Relaxed structures: Fm-3m Ag(111) on R-3c ScBO3(10-14)

10 cells of Ag(111) on 2 of ScBO3(10-14), with [1-21] along [1-210]; the film is strained by +3.8% and −4.7% in the plane and +0.5% along its normal. The learned potential PET-MAD placed the film on the substrate, for up to three pairs of terminations. DFT then relaxed up to 6 Å on each side of the interface, with the rest of the substrate held and the rest of the film rigid, and the same atoms of each slab alone.

The interface (Ag50B28O84Sc28), relaxed in r2SCAN+rVV10:
190
Lattice="4.7643 0 0 0 14.9823 0 0 0 43.2" pbc="T T F"
O 3.188 1.545 6.601
O 1.574 5.293 6.6
O 3.188 9.036 6.601
O 1.574 12.784 6.6
O 1.028 2.392 7.241
O 3.733 6.137 7.241
O 1.028 9.883 7.241
O 3.733 13.628 7.241
B 2.42 2.403 7.303
B 2.342 6.149 7.303
B 2.42 9.894 7.303
B 2.342 13.64 7.303
Sc 4.68 0.556 7.447
Sc 0.082 4.303 7.444
Sc 4.68 8.047 7.447
Sc 0.082 11.794 7.444
O 3.041 3.332 8.157
O 1.72 7.076 8.158
O 3.041 10.823 8.157
O 1.72 14.567 8.158
O 4.08 0.821 9.377
O 0.682 4.567 9.377
O 4.08 8.312 9.377
O 0.682 12.058 9.377
O 1.382 1.714 10.15
Sc 2.408 3.569 10.136
O 3.379 5.46 10.149
Sc 2.353 7.315 10.136
O 1.382 9.205 10.15
Sc 2.408 11.06 10.136
O 3.379 12.951 10.149
Sc 2.353 14.806 10.136
B 0.011 1.711 10.173
B 4.75 5.457 10.172
B 0.011 9.202 10.173
B 4.75 12.948 10.172
O 4.08 2.585 10.968
O 0.68 6.331 10.968
O 4.08 10.076 10.968
O 0.68 13.822 10.968
O 3.072 0.112 12.138
O 1.692 3.858 12.138
O 3.072 7.603 12.138
O 1.692 11.349 12.138
O 1.003 0.989 12.948
B 2.382 0.989 12.948
Sc 0 2.862 12.948
B 2.382 4.735 12.948
O 3.761 4.735 12.948
Sc 0 6.608 12.948
O 1.003 8.481 12.948
B 2.382 8.481 12.948
Sc 0 10.353 12.948
B 2.382 12.226 12.948
O 3.761 12.226 12.948
Sc 0 14.099 12.948
O 3.072 1.867 13.759
O 1.692 5.612 13.759
O 3.072 9.358 13.759
O 1.692 13.103 13.759
O 0.69 3.142 14.938
O 4.075 6.888 14.938
O 0.69 10.633 14.938
O 4.075 14.379 14.938
B 0 0.274 15.749
O 1.379 0.274 15.749
Sc 2.382 2.147 15.749
B 0 4.019 15.749
O 3.385 4.019 15.749
Sc 2.382 5.892 15.749
B 0 7.765 15.749
O 1.379 7.765 15.749
Sc 2.382 9.638 15.749
B 0 11.511 15.749
O 3.385 11.511 15.749
Sc 2.382 13.383 15.749
O 4.075 1.151 16.559
O 0.69 4.897 16.559
O 4.075 8.642 16.559
O 0.69 12.388 16.559
O 1.692 2.427 17.738
O 3.072 6.172 17.738
O 1.692 9.918 17.738
O 3.072 13.663 17.738
Sc 0 1.431 18.549
B 2.382 3.304 18.549
O 3.761 3.304 18.549
Sc 0 5.177 18.549
O 1.003 7.049 18.549
B 2.382 7.049 18.549
Sc 0 8.922 18.549
B 2.382 10.795 18.549
O 3.761 10.795 18.549
Sc 0 12.668 18.549
O 1.003 14.541 18.549
B 2.382 14.541 18.549
O 3.072 0.435 19.36
O 1.692 4.181 19.36
O 3.072 7.927 19.36
O 1.692 11.672 19.36
O 0.691 1.718 20.534
O 4.076 5.467 20.538
O 0.692 9.211 20.535
O 4.072 12.954 20.53
Sc 2.371 0.71 21.345
O 3.381 2.576 21.346
B 4.756 2.587 21.341
B 0.011 6.336 21.346
B 4.756 10.079 21.339
Sc 2.39 11.947 21.343
B 0.009 13.822 21.334
O 1.383 13.813 21.339
Sc 2.395 4.455 21.351
O 1.387 6.322 21.355
Sc 2.374 8.202 21.351
O 3.381 10.067 21.35
O 0.674 3.475 22.146
O 4.097 7.23 22.148
O 0.67 10.975 22.14
O 4.092 14.713 22.139
O 1.731 0.948 23.321
O 3.045 4.706 23.326
O 1.726 8.476 23.323
O 3.039 12.212 23.308
Sc 4.728 0.015 24.093
B 2.365 1.88 24.135
Sc 0.039 3.763 24.11
B 2.413 5.638 24.141
Sc 4.745 7.526 24.112
Sc 0.021 11.275 24.094
B 2.41 13.132 24.142
O 3.749 1.896 24.198
O 1.028 5.646 24.221
B 2.352 9.402 24.15
O 3.738 9.408 24.239
O 1.025 13.15 24.202
O 1.609 2.759 24.838
O 3.17 6.536 24.819
O 1.59 10.291 24.834
O 3.172 13.987 24.867
Ag 3.662 0.599 27.239
Ag 1.249 2.077 27.178
Ag 3.631 3.602 27.232
Ag 1.229 5.081 27.227
Ag 3.633 6.579 27.196
Ag 1.252 8.058 27.232
Ag 3.683 9.575 27.192
Ag 1.307 11.079 27.195
Ag 3.696 12.551 27.186
Ag 1.28 14.098 27.193
Ag 0.619 0.589 29.542
Ag 2.995 8.086 29.545
Ag 3.001 11.077 29.538
Ag 0.626 12.568 29.537
Ag 2.98 2.084 29.564
Ag 0.608 3.576 29.56
Ag 2.978 5.094 29.56
Ag 0.6 6.583 29.566
Ag 0.622 9.587 29.566
Ag 2.999 14.059 29.563
Ag 2.344 0.588 31.907
Ag 4.726 2.086 31.907
Ag 2.344 3.584 31.907
Ag 4.726 5.083 31.907
Ag 2.344 6.581 31.907
Ag 4.726 8.079 31.907
Ag 2.344 9.577 31.907
Ag 4.726 11.076 31.907
Ag 2.344 12.574 31.907
Ag 4.726 14.072 31.907
Ag 4.043 0.59 34.254
Ag 1.661 2.088 34.254
Ag 4.043 3.586 34.254
Ag 1.661 5.084 34.254
Ag 4.043 6.582 34.254
Ag 1.661 8.081 34.254
Ag 4.043 9.579 34.254
Ag 1.661 11.077 34.254
Ag 4.043 12.575 34.254
Ag 1.661 14.074 34.254
Ag 0.96 0.589 36.625
Ag 3.342 2.087 36.625
Ag 0.96 3.585 36.625
Ag 3.342 5.084 36.625
Ag 0.96 6.582 36.625
Ag 3.342 8.08 36.625
Ag 0.96 9.578 36.625
Ag 3.342 11.076 36.625
Ag 0.96 12.575 36.625
Ag 3.342 14.073 36.625

The strained slab of Fm-3m Ag(111) alone (Ag50), relaxed in r2SCAN+rVV10:
50
Lattice="4.7643 0 0 0 14.9823 0 0 0 23.04" pbc="T T F"
Ag 3.692 0.585 6.801
Ag 1.308 2.083 6.805
Ag 3.689 3.579 6.803
Ag 1.309 5.078 6.806
Ag 3.692 6.578 6.803
Ag 1.309 8.075 6.802
Ag 3.688 9.574 6.803
Ag 1.308 11.072 6.805
Ag 3.689 12.569 6.805
Ag 1.306 14.066 6.805
Ag 0.622 0.583 9.173
Ag 3.002 2.082 9.171
Ag 0.619 3.581 9.171
Ag 3.001 5.078 9.174
Ag 0.617 6.579 9.172
Ag 3.001 8.075 9.171
Ag 0.619 9.573 9.169
Ag 3.001 11.069 9.176
Ag 0.62 12.568 9.17
Ag 3.003 14.066 9.172
Ag 2.325 0.584 11.521
Ag 4.708 2.082 11.521
Ag 2.325 3.581 11.521
Ag 4.708 5.079 11.521
Ag 2.325 6.577 11.521
Ag 4.708 8.075 11.521
Ag 2.325 9.573 11.521
Ag 4.708 11.072 11.521
Ag 2.325 12.57 11.521
Ag 4.708 14.068 11.521
Ag 4.024 0.586 13.867
Ag 1.642 2.084 13.867
Ag 4.024 3.582 13.867
Ag 1.642 5.08 13.867
Ag 4.024 6.579 13.867
Ag 1.642 8.077 13.867
Ag 4.024 9.575 13.867
Ag 1.642 11.073 13.867
Ag 4.024 12.572 13.867
Ag 1.642 14.07 13.867
Ag 0.942 0.585 16.239
Ag 3.324 2.083 16.239
Ag 0.942 3.581 16.239
Ag 3.324 5.08 16.239
Ag 0.942 6.578 16.239
Ag 3.324 8.076 16.239
Ag 0.942 9.574 16.239
Ag 3.324 11.073 16.239
Ag 0.942 12.571 16.239
Ag 3.324 14.069 16.239
